Relaxed structures: P4/nmm SrHBr(001) on Fm-3m PbS(100)

1 cell of SrHBr(001) on 1 of PbS(100), with [010] along [011]; the film is strained by −0.2% and −0.2% in the plane and +0.5% along its normal. The learned potential PET-MAD placed the film on the substrate, for up to three pairs of terminations. DFT then relaxed up to 6 Å on each side of the interface, with the rest of the substrate held and the rest of the film rigid, and the same atoms of each slab alone.

The interface (6 Br, 6 H, 8 Pb, 8 S and 6 Sr atoms), relaxed in r2SCAN+rVV10:
34
Lattice="4.2033 0 0 0 4.2033 0 0 0 57.6" pbc="T T F"
Pb 2.106 2.104 7.045
S 0.006 0.008 7.091
S 2.107 2.099 9.822
Pb 0.003 4.201 9.866
S 0 0 12.975
Pb 2.102 2.102 12.975
Pb 0 0 15.947
S 2.102 2.102 15.947
S 0 0 18.92
Pb 2.102 2.102 18.92
Pb 0 0 21.892
S 2.102 2.102 21.892
Pb 2.097 2.099 24.944
S 4.201 4.201 24.903
Pb 4.19 4.194 27.717
S 2.108 2.105 27.849
Br 0.015 4.198 30.93
Sr 2.117 2.097 32.046
H 0.015 2.097 33.404
H 2.118 4.198 33.404
Sr 0.016 4.198 34.756
Br 2.118 2.096 35.921
Br 0.016 4.197 38.128
Sr 2.118 2.096 39.295
H 0.016 2.096 40.663
H 2.118 4.197 40.663
Sr 0.016 4.197 42.031
Br 2.118 2.096 43.199
Br 0.016 4.197 45.405
Sr 2.111 2.098 46.586
H 0.012 2.096 47.941
H 2.116 4.202 47.941
Sr 0.015 4.2 49.283
Br 2.116 2.099 50.565

The strained slab of P4/nmm SrHBr(001) alone (6 Br, 6 H and 6 Sr atoms), relaxed in r2SCAN+rVV10:
18
Lattice="4.2033 0 0 0 4.2033 0 0 0 33.6" pbc="T T F"
Br 0.017 4.196 6.902
Sr 2.12 2.097 8.181
H 0.016 2.097 9.525
H 2.12 4.196 9.525
Sr 0.018 4.196 10.875
Br 2.118 2.092 12.054
Br 0.017 4.194 14.26
Sr 2.118 2.092 15.428
H 0.017 2.092 16.796
H 2.118 4.194 16.796
Sr 0.017 4.194 18.164
Br 2.118 2.092 19.331
Br 0.017 4.194 21.538
Sr 2.112 2.094 22.718
H 0.013 2.092 24.073
H 2.117 4.199 24.073
Sr 0.016 4.197 25.416
Br 2.117 2.096 26.698
